Relaxed structures from a DFT study of these cases:
- Br in place of one Al atom in the top plane of the Al/Co-terminated CoAl(110) surface
- Br in place of one Al atom 2.1 Å below the Al/Co-terminated CoAl(110) surface
- Br in place of one Al atom 4.1 Å below the Al/Co-terminated CoAl(110) surface

They can include metastable forms, forms that only their symmetry keeps from distorting, and reference structures, such as a clean host or a free molecule. Many lattices were held, and may come from another functional. Learned potentials proposed many of the starting structures, and made any amorphous part.

A slab (35 Al, 1 Br and 36 Co atoms), relaxed in rev-vdW-DF2 with the first 24 atoms held:
72
Lattice="8.509 0 0 -2.8363 8.0223 0 0 0 23.5" pbc="T T F"
Al 0 0 5.5
Co 6.145 0.669 5.5
Al 3.782 1.337 5.5
Co 1.418 2.006 5.5
Al -0.945 2.674 5.5
Co 5.2 3.343 5.5
Al 2.836 4.011 5.5
Co 0.473 4.68 5.5
Al -1.891 5.348 5.5
Co 4.255 6.017 5.5
Al 1.891 6.685 5.5
Co -0.473 7.354 5.5
Co 4.255 0 7.506
Al 1.891 0.669 7.506
Co -0.473 1.337 7.506
Al 5.673 2.006 7.506
Co 3.309 2.674 7.506
Al 0.945 3.343 7.506
Co -1.418 4.011 7.506
Al 4.727 4.68 7.506
Co 2.364 5.348 7.506
Al 0 6.017 7.506
Co -2.364 6.685 7.506
Al 3.782 7.354 7.506
Co 6.147 0.669 9.513
Al 3.781 1.337 9.502
Co 1.417 2.006 9.508
Al -0.945 2.674 9.504
Co 5.199 3.343 9.513
Al 2.836 4.013 9.504
Co 0.472 4.68 9.51
Al -1.892 5.349 9.507
Co 4.255 6.017 9.518
Al 1.892 6.684 9.503
Co -0.473 7.352 9.508
Al -2.836 8.021 9.508
Al 1.889 0.666 11.52
Co -0.468 1.341 11.506
Al 5.675 2.006 11.525
Co 3.301 2.673 11.498
Al 0.946 3.345 11.525
Co -1.413 4.012 11.504
Al 4.734 4.671 11.534
Co 2.366 5.349 11.51
Al 0.001 6.016 11.524
Co -2.362 6.685 11.515
Al 3.781 7.365 11.534
Co 1.414 8.019 11.493
Al 8.501 0.008 13.541
Co 6.143 0.678 13.515
Al 3.803 1.341 13.493
Co 1.412 1.998 13.503
Al 7.552 2.675 13.531
Co 5.207 3.335 13.514
Al 2.85 4.012 13.525
Co 0.475 4.684 13.516
Al -1.885 5.338 13.536
Co 4.263 6.02 13.499
Al 1.895 6.69 13.523
Co -0.479 7.355 13.505
Co 4.229 0.038 15.41
Co 3.351 2.613 15.411
Co -0.458 1.418 15.491
Co -1.341 3.991 15.493
Co 2.414 5.383 15.454
Co -2.354 6.674 15.454
Al 1.856 0.666 15.617
Al 1.07 3.374 15.588
Al 4.757 4.652 15.577
Al 0.036 6.031 15.632
Al 3.793 7.399 15.579
Br 6.674 2.385 17.151

A slab (35 Al, 1 Br and 36 Co atoms), relaxed in rev-vdW-DF2 with the first 24 atoms held:
72
Lattice="8.509 0 0 -2.8363 8.0223 0 0 0 23.5" pbc="T T F"
Al 0 0 5.5
Co 6.145 0.669 5.5
Al 3.782 1.337 5.5
Co 1.418 2.006 5.5
Al -0.945 2.674 5.5
Co 5.2 3.343 5.5
Al 2.836 4.011 5.5
Co 0.473 4.68 5.5
Al -1.891 5.348 5.5
Co 4.255 6.017 5.5
Al 1.891 6.685 5.5
Co -0.473 7.354 5.5
Co 4.255 0 7.506
Al 1.891 0.669 7.506
Co -0.473 1.337 7.506
Al 5.673 2.006 7.506
Co 3.309 2.674 7.506
Al 0.945 3.343 7.506
Co -1.418 4.011 7.506
Al 4.727 4.68 7.506
Co 2.364 5.348 7.506
Al 0 6.017 7.506
Co -2.364 6.685 7.506
Al 3.782 7.354 7.506
Co 6.147 0.669 9.51
Al 3.78 1.338 9.504
Co 1.419 2.006 9.512
Al -0.944 2.676 9.504
Co 5.199 3.343 9.511
Al 2.835 4.011 9.507
Co 0.472 4.68 9.514
Al -1.891 5.349 9.507
Co 4.253 6.018 9.515
Al 1.89 6.682 9.505
Co -0.472 7.352 9.511
Al -2.833 8.021 9.505
Al 1.894 0.667 11.526
Co -0.46 1.339 11.501
Al 5.674 2.004 11.518
Co 3.303 2.674 11.507
Al 0.948 3.345 11.531
Co -1.412 4.013 11.503
Al 4.73 4.672 11.524
Co 2.361 5.346 11.517
Al -0.003 6.013 11.532
Co -2.364 6.685 11.513
Al 3.778 7.364 11.523
Co 1.412 8.016 11.494
Al 8.502 0.014 13.531
Co 6.145 0.667 13.497
Al 3.808 1.332 13.508
Co 1.44 2.012 13.527
Al 7.55 2.661 13.506
Co 5.202 3.344 13.486
Al 2.848 4.01 13.547
Co 0.465 4.669 13.538
Al 6.617 5.339 13.541
Co 4.252 6.026 13.479
Al 1.883 6.692 13.524
Co -0.484 7.354 13.517
Co 4.216 0.016 15.432
Co -0.482 1.4 15.438
Co 6.129 6.7 15.449
Co 3.416 2.605 15.456
Co 7.077 3.913 15.456
Al 4.701 4.753 15.543
Co 2.358 5.387 15.453
Al 1.847 0.674 15.636
Al 1.023 3.349 15.634
Al -0.024 6.004 15.638
Al 3.77 7.399 15.575
Br 5.484 2.633 16.858

A slab (35 Al, 1 Br and 36 Co atoms), relaxed in rev-vdW-DF2 with the first 24 atoms held:
72
Lattice="8.509 0 0 -2.8363 8.0223 0 0 0 23.5" pbc="T T F"
Al 0 0 5.5
Co 6.145 0.669 5.5
Al 3.782 1.337 5.5
Co 1.418 2.006 5.5
Al -0.945 2.674 5.5
Co 5.2 3.343 5.5
Al 2.836 4.011 5.5
Co 0.473 4.68 5.5
Al -1.891 5.348 5.5
Co 4.255 6.017 5.5
Al 1.891 6.685 5.5
Co -0.473 7.354 5.5
Co 4.255 0 7.506
Al 1.891 0.669 7.506
Co -0.473 1.337 7.506
Al 5.673 2.006 7.506
Co 3.309 2.674 7.506
Al 0.945 3.343 7.506
Co -1.418 4.011 7.506
Al 4.727 4.68 7.506
Co 2.364 5.348 7.506
Al 0 6.017 7.506
Co -2.364 6.685 7.506
Al 3.782 7.354 7.506
Al 0 0 9.512
Co 6.146 0.669 9.517
Al 3.782 1.338 9.503
Co 1.415 1.999 9.507
Al 7.563 2.673 9.51
Co 5.207 3.34 9.507
Al 2.836 4.011 9.503
Co 0.465 4.682 9.507
Al -1.89 5.349 9.51
Co 4.258 6.023 9.507
Al 1.891 6.684 9.503
Co -0.474 7.354 9.517
Co 4.254 0 11.499
Al 1.891 0.667 11.534
Co -0.472 1.338 11.528
Al 5.674 2.005 11.534
Co 3.316 2.655 11.482
Al 0.935 3.339 11.495
Co -1.418 4.011 11.529
Al 4.737 4.683 11.495
Co 2.356 5.367 11.482
Al -0.002 6.017 11.534
Co 6.144 6.684 11.528
Al 3.781 7.355 11.534
Co 6.16 0.676 13.529
Al 3.803 1.272 13.53
Co 1.435 2.012 13.521
Co 5.185 3.336 13.524
Co 0.486 4.686 13.524
Co 4.237 6.01 13.521
Al 1.868 6.75 13.53
Co -0.489 7.346 13.529
Al -0.001 0 13.552
Al -0.94 2.683 13.561
Al 6.612 5.339 13.561
Br 2.835 4.011 13.831
Co 4.254 0 15.496
Co 8.035 1.337 15.47
Co 3.336 2.602 15.506
Co -1.419 4.011 15.485
Co 2.335 5.42 15.506
Co -2.364 6.685 15.47
Al 1.874 0.656 15.702
Al 5.693 2.003 15.703
Al -0.022 6.019 15.703
Al 3.797 7.366 15.702
Al 0.871 3.314 15.89
Al 4.799 4.707 15.89

A slab (35 Al, 1 Br and 36 Co atoms), relaxed in rev-vdW-DF2 with the first 24 atoms held:
72
Lattice="8.509 0 0 -2.8363 8.0223 0 0 0 23.5" pbc="T T F"
Al 0 0 5.5
Co 6.145 0.669 5.5
Al 3.782 1.337 5.5
Co 1.418 2.006 5.5
Al -0.945 2.674 5.5
Co 5.2 3.343 5.5
Al 2.836 4.011 5.5
Co 0.473 4.68 5.5
Al -1.891 5.348 5.5
Co 4.255 6.017 5.5
Al 1.891 6.685 5.5
Co -0.473 7.354 5.5
Co 4.255 0 7.506
Al 1.891 0.669 7.506
Co -0.473 1.337 7.506
Al 5.673 2.006 7.506
Co 3.309 2.674 7.506
Al 0.945 3.343 7.506
Co -1.418 4.011 7.506
Al 4.727 4.68 7.506
Co 2.364 5.348 7.506
Al 0 6.017 7.506
Co -2.364 6.685 7.506
Al 3.782 7.354 7.506
Al 8.507 0.002 9.516
Co 6.151 0.674 9.525
Al 3.783 1.339 9.515
Co 1.419 2.006 9.511
Al 7.563 2.672 9.515
Co 5.195 3.337 9.525
Al 2.839 4.009 9.516
Co 0.479 4.664 9.5
Al 6.589 5.337 9.479
Co 4.255 6.017 9.524
Al 1.92 6.697 9.479
Co -0.478 7.37 9.5
Co 4.263 0.01 11.538
Al 1.871 0.726 11.543
Co 8.024 1.333 11.536
Al 5.674 2.006 11.55
Co 3.323 2.677 11.536
Al 0.967 3.285 11.543
Co 7.085 4.001 11.537
Co 2.378 5.347 11.538
Co 6.132 6.687 11.538
Al 4.727 4.678 11.553
Br 0.002 6.016 11.645
Al 3.784 7.355 11.553
Co 6.154 0.681 13.542
Co 5.195 3.331 13.542
Co 0.475 4.682 13.545
Co 4.256 6.017 13.548
Co -0.471 7.352 13.545
Al 8.505 0.002 13.574
Al 3.785 1.338 13.575
Co 1.42 2.006 13.557
Al -0.945 2.673 13.574
Al 2.844 4.009 13.574
Al 6.558 5.323 13.64
Al 1.955 6.711 13.64
Co 4.249 0.014 15.511
Co -0.469 1.337 15.493
Co 3.311 2.675 15.493
Co -1.407 3.997 15.511
Co 2.369 5.331 15.509
Co -2.363 6.703 15.509
Al 1.892 0.677 15.716
Al 5.675 2.006 15.698
Al 0.95 3.335 15.716
Al 4.73 4.678 15.71
Al 0.003 6.016 15.72
Al 3.785 7.355 15.71
